Relaxed structures from a DFT study of a Si dangling bond (backed by three O) near the interface of nitrided SiO2 on Si(110)

They can include metastable forms and reference structures, such as a clean host or a free molecule. Learned potentials proposed many of the starting structures, and made any amorphous part.

A periodic cell (H3N8O68Si155, charge +1), relaxed in HSE06:
234
Lattice="10.8886 0 0 0 11.5491 0 -0.726 -0.4287 31.4864" pbc="T T T"
Si 1.233 7.776 0.432
Si 2.452 5.669 0.641
Si 7.674 1.79 0.818
Si 2.757 9.5 0.84
Si 7.936 5.534 0.941
Si 6.65 7.508 0.931
Si 6.477 11.342 0.888
Si 7.921 9.477 1.021
Si 1.234 11.345 0.966
Si 2.329 1.898 1.069
Si 6.449 3.734 1.131
Si 1.036 3.854 1.087
Si 10.743 7.625 2.567
Si 9.274 1.786 2.662
Si 3.784 5.722 2.699
Si 9.322 5.722 2.82
Si 5.271 7.539 2.846
Si 5.178 11.421 2.849
Si 3.774 1.78 2.934
Si 10.568 3.754 2.935
Si 3.915 9.461 2.866
Si 9.329 9.507 2.886
Si 10.702 11.427 2.858
Si 5.075 3.753 2.969
Si 1.113 7.597 4.623
Si 7.95 1.808 4.654
Si 2.467 5.679 4.668
Si 2.492 9.495 4.74
Si 6.598 11.434 4.736
Si 1.129 3.731 4.785
Si 6.591 3.753 4.766
Si 7.959 5.689 4.755
Si 6.59 7.581 4.788
Si 7.956 9.5 4.794
Si 1.133 11.429 4.803
Si 2.476 1.8 4.859
Si 9.309 1.815 6.62
Si 3.86 5.663 6.612
Si 10.676 7.591 6.61
Si 3.892 1.813 6.73
Si 5.247 3.747 6.694
Si 10.674 3.738 6.701
Si 9.321 5.665 6.68
Si 5.223 7.586 6.695
Si 3.868 9.511 6.668
Si 9.309 9.506 6.716
Si 5.245 11.43 6.68
Si 10.663 11.43 6.71
Si 1.163 -0.111 8.62
Si 6.607 -0.117 8.617
Si 2.533 1.81 8.649
Si 7.967 1.811 8.572
Si 1.169 3.734 8.606
Si 6.613 3.743 8.608
Si 2.525 5.663 8.562
Si 7.974 5.668 8.617
Si 1.162 7.588 8.553
Si 6.599 7.583 8.621
Si 2.523 9.514 8.6
Si 7.963 9.505 8.644
Si -0.182 -0.115 10.547
Si 9.347 1.809 10.501
Si -0.179 3.736 10.526
Si 5.26 3.74 10.528
Si 3.893 5.664 10.497
Si 9.349 5.666 10.541
Si -0.177 7.591 10.512
Si 3.894 9.512 10.528
Si 5.263 -0.116 10.564
Si 3.905 1.81 10.568
Si 5.253 7.589 10.55
Si 9.343 9.511 10.563
Si 7.999 1.803 12.434
Si 1.195 3.731 12.44
Si 6.641 3.73 12.433
Si 2.55 5.669 12.431
Si 1.189 7.594 12.448
Si 1.193 -0.116 12.469
Si 6.636 -0.112 12.499
Si 2.559 1.8 12.501
Si 7.988 5.673 12.473
Si 6.631 7.597 12.476
Si 2.56 9.515 12.468
Si 7.999 9.512 12.507
Si -0.209 3.735 14.318
Si 5.266 3.717 14.332
Si 3.961 5.67 14.326
Si -0.155 -0.123 14.395
Si 3.92 1.783 14.444
Si 9.351 1.786 14.367
Si 9.359 5.673 14.399
Si -0.156 7.596 14.396
Si 5.306 7.609 14.424
Si 3.957 9.538 14.382
Si 9.375 9.518 14.437
Si 5.334 -0.116 14.481
Si 6.638 3.703 16.218
Si 1.183 3.768 16.18
Si 2.591 5.658 16.212
Si 1.33 7.618 16.236
Si 2.457 1.82 16.313
Si 8 1.8 16.3
Si 7.974 5.643 16.32
Si 6.736 7.63 16.331
Si 2.641 9.55 16.315
Si 1.149 -0.152 16.36
Si 8.121 9.518 16.447
Si 6.667 -0.159 16.484
Si 4.041 5.692 18.045
Si 5.28 3.733 18.101
Si -0.1 3.776 18.107
Si 9.472 5.701 18.117
Si 3.8 1.802 18.218
Si 9.37 1.879 18.198
Si 0.048 7.496 18.16
Si 5.412 7.578 18.244
Si -0.222 -0.066 18.321
Si 3.905 9.371 18.322
Si 5.141 -0.076 18.354
Si 9.526 9.368 18.402
O 1.029 3.951 19.319
H 8.512 1.946 19.414
O 6.351 4.05 19.358
O 3.285 5.819 19.508
O 2.815 8.913 19.499
O 0.747 0.247 19.612
O 9.078 5.983 19.743
N 0.703 7.09 19.788
O 6.192 7.497 19.75
O 8.674 8.967 19.815
O 5.675 0.445 19.882
N 3.203 1.447 19.87
Si 1.719 1.051 20.604
Si 1.9 8.075 20.557
Si 10.352 6.305 20.729
Si 4.639 1.31 20.829
Si 1.121 3.891 20.937
Si 6.013 4.043 20.94
O 4.956 2.868 21.144
Si 3.49 5.694 21.103
O 0.971 2.325 21.305
Si 5.983 7.131 21.304
Si 8.689 8.502 21.341
N 5.246 5.558 21.45
O 1.119 9.224 21.406
O 2.547 4.442 21.513
N -0.19 4.835 21.568
O 7.338 3.577 21.743
N 2.865 7.181 21.734
O 2.123 0.083 21.815
O 9.896 7.513 21.765
O 7.527 7.385 22.059
O 5.188 8.29 22.089
O 8.176 0.908 22.223
O 8.432 9.789 22.227
O 4.681 0.667 22.302
Si 1.721 10.253 22.493
Si 7.787 2.401 22.782
Si 3.769 8.133 22.879
Si 9.979 4.418 23.089
O 3.039 9.546 23.116
Si 8.041 11.085 23.103
O 9.198 3.007 23.324
O 8.803 5.496 23.421
O 0.616 10.59 23.579
Si 5.503 0.727 23.689
O 6.529 11.005 23.674
O 6.495 2.061 23.752
Si 8.078 6.832 23.832
O 0.362 4.482 24.068
O 4.122 7.553 24.346
O 9.039 11.047 24.347
O 6.604 6.752 24.392
Si -0.343 10.772 24.834
O 4.41 0.614 24.878
O 9.003 7.635 24.878
O 0.623 6.85 25.266
Si 5.272 6.941 25.314
Si 0.812 5.229 25.42
O 0.063 0.509 25.712
O 4.797 5.487 25.73
O -0.225 9.408 25.693
O 2.309 4.744 25.786
Si -0.537 7.839 25.86
Si 4.072 -0.117 26.293
O 4.923 10.08 26.312
O -0.31 4.802 26.496
Si 3.724 4.689 26.61
O 5.618 7.721 26.682
O 2.546 10.982 26.65
O 4.479 3.266 26.796
Si -0.479 0.82 27.206
O 8.946 0.124 27.301
Si 5.605 9.157 27.434
O 4.598 0.805 27.494
O -0.595 2.39 27.463
O -0.62 7.565 27.469
O 7.114 9.684 27.63
Si -0.254 3.915 27.833
Si 4.733 2.294 28.073
O 3.467 5.343 28.069
Si 1.799 10.656 28.076
O 0.579 0.152 28.237
O 1.291 9.13 28.253
Si 8.165 10.691 28.318
O 1.242 4.008 28.404
Si 0.404 7.843 28.748
O 4.78 9.152 28.848
O 6.106 2.297 28.922
O 9.618 4.575 28.899
O 1.398 6.59 28.931
Si 2.164 5.185 29.037
O 9.295 9.775 29.003
O 3.566 2.727 29.073
O 2.866 10.918 29.278
O 7.399 0.05 29.4
O 8.491 2.466 29.736
Si 7.176 1.568 29.927
Si 3.936 9.935 30.018
Si 9.083 3.868 30.253
N -0.233 7.993 30.375
H 2.66 1.024 30.497
Si 9.613 9.357 30.525
Si 3.354 3.159 30.611
N 2.52 4.694 30.641
O 4.9 10.838 30.944
O 8.056 4.85 31.016
O 3.073 8.987 31.014
N 2.588 1.765 31.185
O -0.583 3.458 31.197
H 5.05 7.102 31.21
O 8.221 8.984 31.224
O -0.575 10.641 31.227
O 4.781 3.461 31.284

A periodic cell (H3N8O68Si155, charge +1), relaxed in HSE06:
234
Lattice="10.8886 0 0 0 11.5491 0 -0.726 -0.4287 31.4864" pbc="T T T"
Si 1.313 7.779 0.558
Si 2.522 5.654 0.705
Si 7.728 1.776 0.88
Si 6.671 7.503 0.944
Si 2.802 9.535 0.899
Si 6.53 11.335 0.944
Si 7.954 5.524 0.955
Si 1.25 11.356 1.002
Si 2.348 1.899 1.083
Si 1.07 3.866 1.098
Si 7.959 9.458 1.054
Si 6.491 3.711 1.171
Si 10.774 7.619 2.617
Si 9.312 1.782 2.704
Si 3.825 5.719 2.745
Si 9.344 5.719 2.83
Si 10.595 3.755 2.939
Si 5.298 7.544 2.861
Si 3.958 9.477 2.908
Si 9.359 9.5 2.917
Si 5.21 11.433 2.884
Si 10.724 11.422 2.89
Si 3.789 1.781 2.952
Si 5.099 3.746 2.992
Si 7.971 1.811 4.678
Si 2.483 5.675 4.691
Si 1.135 7.592 4.658
Si 1.145 3.73 4.793
Si 6.61 3.749 4.784
Si 7.973 5.686 4.76
Si 6.61 7.581 4.797
Si 2.507 9.494 4.758
Si 7.969 9.501 4.811
Si 1.151 11.426 4.827
Si 6.622 11.44 4.763
Si 2.487 1.799 4.872
Si 9.318 1.814 6.636
Si 3.869 5.659 6.624
Si 10.677 7.589 6.624
Si 3.897 1.812 6.739
Si 5.252 3.744 6.7
Si 10.679 3.737 6.701
Si 9.326 5.662 6.684
Si 5.228 7.583 6.69
Si 3.877 9.509 6.679
Si 9.315 9.505 6.728
Si 5.249 11.43 6.69
Si 10.666 11.429 6.719
Si 1.159 -0.112 8.622
Si 2.525 1.808 8.647
Si 7.959 1.809 8.572
Si 1.164 3.732 8.603
Si 6.608 3.74 8.611
Si 2.516 5.661 8.558
Si 7.966 5.665 8.611
Si 1.157 7.585 8.559
Si 6.596 7.58 8.609
Si 2.514 9.512 8.596
Si 7.954 9.503 8.642
Si 6.601 11.43 8.623
Si -0.201 -0.117 10.537
Si 9.331 1.806 10.495
Si -0.198 3.731 10.511
Si 5.238 3.738 10.516
Si 3.874 5.66 10.485
Si 9.334 5.662 10.532
Si -0.195 7.588 10.505
Si 5.231 7.586 10.518
Si 3.875 9.509 10.518
Si 5.24 -0.121 10.555
Si 3.887 1.807 10.565
Si 9.329 9.508 10.555
Si 7.959 1.798 12.41
Si 1.166 3.725 12.423
Si 6.613 3.727 12.415
Si 2.518 5.663 12.407
Si 1.16 7.589 12.438
Si 6.603 7.593 12.428
Si 2.527 9.514 12.446
Si 1.165 -0.116 12.454
Si 6.606 -0.119 12.484
Si 2.531 1.797 12.49
Si 7.958 5.668 12.45
Si 7.969 9.509 12.483
Si 9.295 1.779 14.339
Si -0.263 3.72 14.281
Si 5.231 3.712 14.306
Si 3.925 5.661 14.291
Si 5.262 7.607 14.35
Si -0.207 -0.118 14.361
Si 3.89 1.778 14.429
Si 9.317 5.665 14.378
Si -0.203 7.591 14.373
Si 3.917 9.539 14.352
Si 9.336 9.517 14.411
Si 5.298 -0.121 14.461
Si 1.125 3.737 16.134
Si 2.508 5.626 16.14
Si 6.594 3.697 16.193
Si 1.281 7.609 16.203
Si 6.69 7.633 16.227
Si 1.088 -0.134 16.32
Si 2.425 1.811 16.295
Si 7.952 1.793 16.277
Si 7.921 5.645 16.289
Si 2.552 9.567 16.252
Si 8.078 9.518 16.412
Si 6.621 -0.164 16.463
Si 3.94 5.647 17.955
Si 5.236 7.572 18.013
Si 5.231 3.715 18.073
Si -0.159 3.776 18.053
Si 9.437 5.707 18.068
Si 0.008 7.505 18.132
Si 3.754 1.785 18.218
Si 9.326 1.876 18.172
Si 3.799 9.387 18.236
Si -0.254 -0.06 18.295
Si 5.089 -0.096 18.331
Si 9.492 9.383 18.361
O 0.944 3.973 19.286
O 6.325 4.008 19.312
H 8.471 1.947 19.389
O 3.211 5.837 19.426
O 5.963 7.481 19.494
O 2.762 8.915 19.454
O 0.712 0.246 19.594
O 9.068 5.937 19.697
N 0.653 7.1 19.762
O 8.644 9.024 19.752
O 5.625 0.401 19.868
N 3.163 1.427 19.882
Si 1.859 8.075 20.523
Si 1.667 1.049 20.605
Si 10.294 6.334 20.711
Si 4.613 1.285 20.823
Si 1.068 3.904 20.895
Si 5.991 4.033 20.897
Si 3.45 5.686 21.017
O 4.957 2.837 21.13
Si 5.915 7.134 21.057
O 0.909 2.341 21.272
N 5.193 5.548 21.328
Si 8.553 8.456 21.256
O 2.511 4.433 21.44
O 1.104 9.225 21.396
N -0.215 4.87 21.58
O 7.423 7.327 21.576
O 7.328 3.569 21.714
N 2.83 7.165 21.686
O 9.821 7.536 21.721
O 2.023 0.107 21.856
O 5.155 8.287 21.916
O 8.314 9.735 22.195
O 4.672 0.648 22.304
O 8.241 0.898 22.302
Si 1.718 10.23 22.493
Si 7.791 2.408 22.769
Si 3.796 8.129 22.77
O 3.075 9.541 23.05
Si 10.04 4.434 23.11
Si 8.049 11.025 23.11
O 9.173 3.079 23.344
O 8.939 5.581 23.607
Si 5.51 0.739 23.681
O 6.487 2.084 23.728
O 0.679 10.464 23.674
O 6.544 11.031 23.714
O 0.442 4.479 24.073
O 4.22 7.58 24.251
O 9.064 10.865 24.35
Si 8.235 6.588 24.539
O 6.697 6.761 24.534
O 4.425 0.648 24.887
Si -0.322 10.667 24.887
Si 5.251 6.988 25.33
O 0.767 6.809 25.395
Si 0.89 5.167 25.458
O 9.06 7.39 25.578
O 0.044 0.434 25.744
O 4.773 5.53 25.725
O -0.177 9.329 25.809
O 2.357 4.626 25.852
Si -0.312 7.772 26.153
Si 4.128 -0.076 26.308
O 4.974 10.118 26.328
O -0.292 4.759 26.484
Si 3.786 4.674 26.655
O 5.581 7.753 26.706
O 2.606 11.035 26.703
O 4.628 3.307 26.852
Si -0.441 0.801 27.246
O 8.976 0.131 27.382
O 4.686 0.835 27.503
O -0.484 2.381 27.49
Si 5.623 9.192 27.466
O -0.329 7.485 27.727
O 7.147 9.672 27.674
Si -0.226 3.924 27.862
Si 4.823 2.305 28.12
O 3.528 5.336 28.105
Si 1.891 10.721 28.143
O 0.623 0.154 28.282
O 1.446 9.183 28.382
Si 8.205 10.667 28.38
O 1.236 4.154 28.475
O 9.57 4.542 28.873
O 4.795 9.192 28.875
O 6.182 2.282 28.987
Si 0.647 7.888 28.977
O 9.338 9.735 29.044
O 3.619 2.726 29.088
Si 2.273 5.211 29.14
O 1.692 6.7 29.215
O 2.957 11.021 29.333
O 7.439 0.012 29.474
O 8.574 2.407 29.809
Si 7.238 1.536 29.999
Si 3.982 9.981 30.066
Si 9.106 3.857 30.267
H 2.705 0.987 30.528
N -0.133 8.026 30.509
Si 3.415 3.117 30.646
Si 9.658 9.352 30.579
N 2.611 4.656 30.717
O 8.053 4.816 31.019
O 3.089 9.046 31.045
O 4.97 10.848 30.991
N 2.619 1.739 31.202
O -0.513 3.547 31.184
H 5.078 7.116 31.218
O 4.859 3.377 31.294
O 8.264 8.957 31.258
O -0.562 10.664 31.259

A periodic cell (H3N8O68Si155, net moment 1 μB), relaxed in HSE06:
234
Lattice="10.8886 0 0 0 11.5491 0 -0.726 -0.4287 31.4864" pbc="T T T"
Si 1.329 7.779 0.548
Si 2.536 5.652 0.695
Si 7.738 1.77 0.876
Si 7.963 5.517 0.947
Si 6.679 7.496 0.941
Si 2.813 9.536 0.895
Si 6.539 11.33 0.939
Si 1.255 11.352 0.998
Si 2.353 1.897 1.076
Si 1.079 3.868 1.095
Si 7.967 9.452 1.051
Si 6.502 3.703 1.174
Si 10.785 7.618 2.61
Si 9.318 1.78 2.701
Si 3.83 5.716 2.741
Si 9.353 5.718 2.824
Si 3.794 1.779 2.948
Si 10.603 3.753 2.937
Si 5.303 7.541 2.858
Si 3.964 9.476 2.907
Si 9.366 9.497 2.916
Si 5.218 11.431 2.881
Si 10.731 11.421 2.888
Si 5.104 3.744 2.992
Si 7.978 1.81 4.675
Si 2.489 5.674 4.687
Si 1.138 7.591 4.654
Si 1.149 3.729 4.792
Si 6.615 3.748 4.783
Si 7.979 5.685 4.753
Si 6.615 7.58 4.794
Si 2.512 9.493 4.755
Si 7.975 9.5 4.808
Si 1.155 11.424 4.825
Si 6.627 11.44 4.76
Si 2.492 1.797 4.869
Si 9.32 1.814 6.634
Si 3.871 5.659 6.621
Si 10.681 7.589 6.62
Si 3.9 1.812 6.737
Si 5.255 3.744 6.698
Si 10.682 3.737 6.699
Si 9.329 5.662 6.681
Si 5.232 7.583 6.686
Si 3.879 9.509 6.676
Si 9.317 9.505 6.726
Si 5.252 11.43 6.686
Si 10.669 11.429 6.717
Si 1.16 -0.112 8.62
Si 6.601 -0.118 8.621
Si 2.527 1.809 8.645
Si 7.96 1.81 8.57
Si 1.165 3.733 8.602
Si 6.608 3.741 8.61
Si 2.518 5.662 8.555
Si 7.968 5.666 8.607
Si 1.157 7.586 8.556
Si 6.596 7.581 8.606
Si 2.515 9.512 8.592
Si 7.956 9.504 8.639
Si -0.201 -0.115 10.535
Si 9.329 1.808 10.494
Si -0.198 3.733 10.51
Si 5.237 3.74 10.514
Si 3.872 5.662 10.483
Si 9.333 5.663 10.53
Si -0.195 7.59 10.503
Si 5.231 7.587 10.514
Si 3.873 9.51 10.515
Si 5.239 -0.119 10.553
Si 3.886 1.809 10.565
Si 9.327 9.51 10.553
Si 7.956 1.801 12.407
Si 1.162 3.727 12.425
Si 6.609 3.731 12.414
Si 2.516 5.665 12.405
Si 7.956 5.671 12.448
Si 1.156 7.592 12.438
Si 6.6 7.595 12.425
Si 2.525 9.517 12.443
Si 1.162 -0.113 12.454
Si 6.602 -0.116 12.483
Si 2.53 1.799 12.491
Si 7.966 9.511 12.48
Si 9.289 1.782 14.336
Si -0.269 3.722 14.282
Si 5.228 3.716 14.305
Si 3.92 5.664 14.29
Si 5.258 7.61 14.345
Si 3.913 9.543 14.348
Si -0.213 -0.114 14.359
Si 3.886 1.782 14.431
Si 9.312 5.668 14.377
Si -0.208 7.594 14.371
Si 9.329 9.521 14.408
Si 5.295 -0.117 14.46
Si 1.116 3.737 16.137
Si 2.495 5.628 16.134
Si 6.587 3.7 16.193
Si 1.274 7.615 16.201
Si 6.686 7.637 16.22
Si 2.543 9.575 16.242
Si 1.079 -0.127 16.318
Si 2.42 1.815 16.297
Si 7.946 1.796 16.275
Si 7.916 5.649 16.288
Si 8.075 9.522 16.411
Si 6.614 -0.162 16.465
Si 3.925 5.643 17.948
Si 5.213 7.571 17.992
Si 5.223 3.716 18.075
Si -0.165 3.783 18.062
Si 9.437 5.716 18.063
Si 0.008 7.514 18.135
Si 3.74 1.787 18.228
Si 9.32 1.882 18.169
Si 3.788 9.39 18.225
Si -0.261 -0.054 18.298
Si 5.077 -0.094 18.334
Si 9.485 9.39 18.366
O 0.925 3.977 19.295
O 6.319 4.015 19.301
H 8.456 1.949 19.379
O 3.201 5.832 19.413
O 2.75 8.914 19.429
O 5.921 7.477 19.468
O 0.704 0.26 19.591
O 9.069 5.942 19.679
N 0.655 7.102 19.748
O 8.625 9.047 19.734
O 5.612 0.404 19.865
N 3.151 1.419 19.884
Si 1.855 8.079 20.518
Si 1.651 1.059 20.619
Si 10.281 6.351 20.716
Si 4.604 1.293 20.827
Si 1.038 3.925 20.916
Si 5.986 4.043 20.893
Si 3.441 5.69 21.01
Si 5.908 7.143 21.041
O 4.941 2.849 21.1
O 0.896 2.352 21.271
N 5.183 5.554 21.309
Si 8.537 8.474 21.255
O 2.5 4.439 21.431
O 1.109 9.242 21.375
O 7.42 7.334 21.495
N -0.231 4.897 21.586
O 7.317 3.566 21.697
N 2.829 7.173 21.671
O 9.829 7.585 21.675
O 1.994 0.117 21.872
O 5.145 8.3 21.885
O 8.287 9.78 22.149
O 4.664 0.669 22.308
O 8.241 0.922 22.322
Si 1.71 10.226 22.5
Si 7.798 2.438 22.784
Si 3.804 8.132 22.768
O 3.08 9.548 23.03
Si 10 4.521 23.149
Si 8.044 11.036 23.111
O 9.165 3.121 23.345
O 8.979 5.681 23.629
Si 5.511 0.764 23.685
O 6.476 2.111 23.727
O 0.676 10.424 23.689
O 6.539 11.055 23.718
O 0.46 4.482 24.056
O 4.223 7.578 24.235
O 9.062 10.856 24.342
O 6.731 6.831 24.526
O 4.423 0.669 24.89
Si -0.337 10.615 24.899
Si 8.155 6.154 24.955
Si 5.31 6.986 25.285
Si 0.903 5.17 25.44
O 0.777 6.803 25.422
O 0.041 0.392 25.75
O 4.773 5.541 25.702
O 9.035 7.314 25.667
O -0.206 9.296 25.834
O 2.365 4.614 25.852
Si -0.377 7.72 26.155
Si 4.141 -0.064 26.307
O 4.992 10.137 26.325
O -0.262 4.727 26.477
Si 3.8 4.692 26.633
O 5.531 7.747 26.709
O 2.621 11.046 26.716
O 4.643 3.322 26.855
Si -0.438 0.781 27.243
O 8.969 0.129 27.394
Si 5.617 9.176 27.448
O 4.701 0.845 27.505
O -0.463 2.359 27.505
O 7.14 9.658 27.687
O -0.29 7.467 27.751
Si -0.212 3.909 27.851
Si 4.838 2.318 28.11
O 3.534 5.333 28.1
Si 1.901 10.72 28.147
O 0.62 0.132 28.289
O 1.486 9.181 28.412
Si 8.2 10.653 28.376
O 1.237 4.152 28.501
O 9.577 4.522 28.865
O 4.793 9.203 28.87
O 6.195 2.288 28.991
Si 0.677 7.88 28.974
O 9.337 9.729 29.048
O 3.635 2.724 29.091
Si 2.288 5.209 29.136
O 1.725 6.702 29.265
O 2.96 11.039 29.346
O 7.44 0 29.481
O 8.59 2.389 29.828
Si 7.246 1.526 29.99
Si 3.989 9.99 30.056
Si 9.115 3.849 30.256
H 2.713 0.983 30.526
N -0.114 8.027 30.514
Si 3.427 3.112 30.643
Si 9.668 9.342 30.574
N 2.63 4.65 30.721
O 8.057 4.806 31.014
O 4.978 10.852 30.992
O 3.108 9.056 31.054
N 2.629 1.734 31.203
O -0.511 3.555 31.192
H 5.083 7.112 31.219
O 4.869 3.365 31.302
O 8.281 8.939 31.268
O -0.564 10.659 31.266

A periodic cell (H3N8O68Si155, charge -1), relaxed in HSE06:
234
Lattice="10.8886 0 0 0 11.5491 0 -0.726 -0.4287 31.4864" pbc="T T T"
Si 1.333 7.774 0.531
Si 2.542 5.648 0.684
Si 7.743 1.763 0.869
Si 7.971 5.51 0.946
Si 6.684 7.489 0.942
Si 2.819 9.529 0.891
Si 6.539 11.327 0.933
Si 7.969 9.448 1.05
Si 1.262 11.346 0.998
Si 2.36 1.893 1.073
Si 1.087 3.864 1.099
Si 6.511 3.695 1.178
Si 10.792 7.615 2.603
Si 9.321 1.776 2.697
Si 3.832 5.712 2.738
Si 9.36 5.715 2.825
Si 3.8 1.774 2.946
Si 10.608 3.749 2.94
Si 5.307 7.536 2.858
Si 3.966 9.471 2.906
Si 9.369 9.493 2.915
Si 5.222 11.425 2.879
Si 10.735 11.418 2.888
Si 5.109 3.741 2.994
Si 7.982 1.807 4.673
Si 2.492 5.672 4.686
Si 1.14 7.588 4.652
Si 1.153 3.727 4.795
Si 6.619 3.745 4.784
Si 7.984 5.683 4.753
Si 6.619 7.577 4.794
Si 2.516 9.489 4.755
Si 7.979 9.497 4.808
Si 1.159 11.421 4.825
Si 6.63 11.437 4.76
Si 2.497 1.795 4.867
Si 9.323 1.812 6.633
Si 3.874 5.658 6.621
Si 10.684 7.587 6.62
Si 3.903 1.81 6.737
Si 5.259 3.743 6.699
Si 10.686 3.735 6.701
Si 9.331 5.66 6.682
Si 5.236 7.581 6.686
Si 3.882 9.507 6.676
Si 9.32 9.504 6.727
Si 5.256 11.428 6.686
Si 10.673 11.427 6.718
Si 1.162 -0.112 8.622
Si 6.604 -0.118 8.622
Si 2.53 1.809 8.646
Si 7.963 1.809 8.57
Si 1.167 3.732 8.604
Si 6.61 3.741 8.612
Si 2.521 5.661 8.556
Si 7.971 5.665 8.609
Si 1.159 7.586 8.557
Si 6.598 7.58 8.607
Si 2.518 9.512 8.593
Si 7.959 9.504 8.64
Si -0.199 -0.114 10.537
Si 9.331 1.808 10.495
Si -0.195 3.734 10.513
Si 5.239 3.74 10.517
Si 3.874 5.663 10.485
Si 9.335 5.664 10.532
Si -0.193 7.59 10.504
Si 5.233 7.588 10.515
Si 3.875 9.511 10.517
Si 5.241 -0.118 10.554
Si 3.887 1.81 10.567
Si 9.329 9.511 10.555
Si 7.957 1.803 12.408
Si 1.163 3.729 12.429
Si 6.61 3.733 12.417
Si 2.517 5.667 12.407
Si 1.157 7.594 12.44
Si 6.601 7.597 12.427
Si 2.526 9.518 12.444
Si 1.162 -0.111 12.456
Si 6.603 -0.114 12.486
Si 2.532 1.801 12.494
Si 7.958 5.672 12.45
Si 7.968 9.513 12.482
Si 9.288 1.785 14.339
Si -0.269 3.724 14.287
Si 5.229 3.719 14.31
Si 3.919 5.666 14.294
Si 5.259 7.612 14.348
Si 3.914 9.546 14.349
Si -0.213 -0.111 14.361
Si 3.886 1.785 14.436
Si 9.311 5.671 14.381
Si -0.207 7.597 14.374
Si 9.329 9.523 14.411
Si 5.296 -0.114 14.464
Si 1.113 3.741 16.143
Si 2.493 5.631 16.136
Si 6.585 3.704 16.2
Si 1.272 7.619 16.206
Si 6.686 7.639 16.223
Si 2.543 9.579 16.241
Si 1.079 -0.122 16.321
Si 2.419 1.82 16.302
Si 7.945 1.799 16.278
Si 7.918 5.651 16.293
Si 8.076 9.526 16.413
Si 6.613 -0.159 16.469
Si 3.922 5.644 17.952
Si 5.211 7.571 17.995
Si 5.221 3.719 18.084
Si -0.165 3.789 18.073
Si 9.438 5.723 18.07
Si 0.009 7.52 18.144
Si 3.736 1.79 18.236
Si 9.32 1.888 18.171
Si 3.788 9.392 18.225
Si 5.074 -0.09 18.339
Si -0.264 -0.049 18.302
Si 9.482 9.395 18.373
O 0.925 3.978 19.3
O 6.318 4.022 19.302
H 8.449 1.951 19.376
O 3.197 5.834 19.412
O 2.744 8.913 19.417
O 5.913 7.474 19.466
O 0.702 0.269 19.588
O 9.067 5.956 19.677
N 0.655 7.104 19.746
O 8.614 9.061 19.729
O 5.609 0.409 19.865
N 3.147 1.415 19.885
Si 1.855 8.082 20.52
Si 1.645 1.067 20.626
Si 10.276 6.359 20.729
Si 4.601 1.299 20.832
Si 1.026 3.938 20.931
Si 5.985 4.049 20.902
Si 3.437 5.696 21.015
Si 5.905 7.149 21.048
O 4.927 2.859 21.083
O 0.892 2.36 21.269
N 5.178 5.559 21.304
Si 8.53 8.489 21.261
O 2.499 4.442 21.428
O 1.111 9.256 21.359
O 7.42 7.344 21.475
N -0.234 4.912 21.587
O 7.309 3.557 21.693
N 2.827 7.18 21.668
O 9.835 7.617 21.656
O 1.982 0.124 21.876
O 5.134 8.312 21.869
O 8.274 9.804 22.132
O 4.66 0.68 22.312
O 8.233 0.93 22.338
Si 1.701 10.228 22.501
Si 7.804 2.454 22.804
Si 3.805 8.137 22.777
O 3.075 9.557 23.019
Si 8.036 11.043 23.12
Si 9.968 4.567 23.174
O 9.183 3.122 23.326
O 8.966 5.715 23.62
Si 5.51 0.775 23.692
O 6.469 2.12 23.731
O 0.659 10.414 23.682
O 6.528 11.061 23.722
O 0.463 4.491 24.045
O 4.215 7.588 24.233
O 9.053 10.845 24.346
O 6.748 6.879 24.504
O 4.415 0.676 24.892
Si -0.349 10.588 24.904
Si 8.084 5.96 25.091
Si 5.351 6.985 25.256
Si 0.909 5.174 25.429
O 0.789 6.803 25.438
O 9.019 7.284 25.627
O 0.036 0.375 25.746
O 4.754 5.557 25.675
O 2.369 4.598 25.841
O -0.206 9.283 25.843
Si -0.43 7.688 26.128
Si 4.146 -0.062 26.31
O 5.019 10.158 26.331
O -0.22 4.712 26.488
Si 3.805 4.707 26.61
O 5.49 7.742 26.709
O 2.629 11.031 26.719
O 4.645 3.333 26.851
Si -0.442 0.766 27.235
O 8.963 0.119 27.392
Si 5.616 9.16 27.437
O 4.691 0.856 27.509
O -0.465 2.339 27.517
O -0.307 7.465 27.744
O 7.139 9.635 27.703
Si -0.203 3.893 27.847
Si 4.845 2.333 28.098
O 3.525 5.332 28.09
Si 1.898 10.703 28.142
O 0.614 0.11 28.283
O 1.499 9.163 28.424
Si 8.195 10.64 28.37
O 1.242 4.109 28.528
O 9.598 4.512 28.875
O 4.792 9.207 28.869
O 6.199 2.29 28.989
Si 0.666 7.861 28.95
O 3.65 2.727 29.095
Si 2.285 5.192 29.122
O 9.339 9.732 29.055
O 1.7 6.675 29.272
O 2.948 11.035 29.353
O 7.438 -0.007 29.48
O 8.595 2.379 29.838
Si 7.247 1.521 29.976
Si 3.989 9.99 30.048
Si 9.123 3.841 30.254
H 2.706 0.985 30.514
N -0.112 8.021 30.509
Si 3.434 3.111 30.641
Si 9.673 9.336 30.572
N 2.641 4.649 30.721
O 8.065 4.798 31.019
O 4.974 10.854 30.993
O 3.121 9.053 31.062
N 2.636 1.731 31.201
O -0.516 3.541 31.21
H 5.085 7.104 31.222
O 4.872 3.36 31.314
O 8.288 8.932 31.276
O -0.562 10.65 31.275
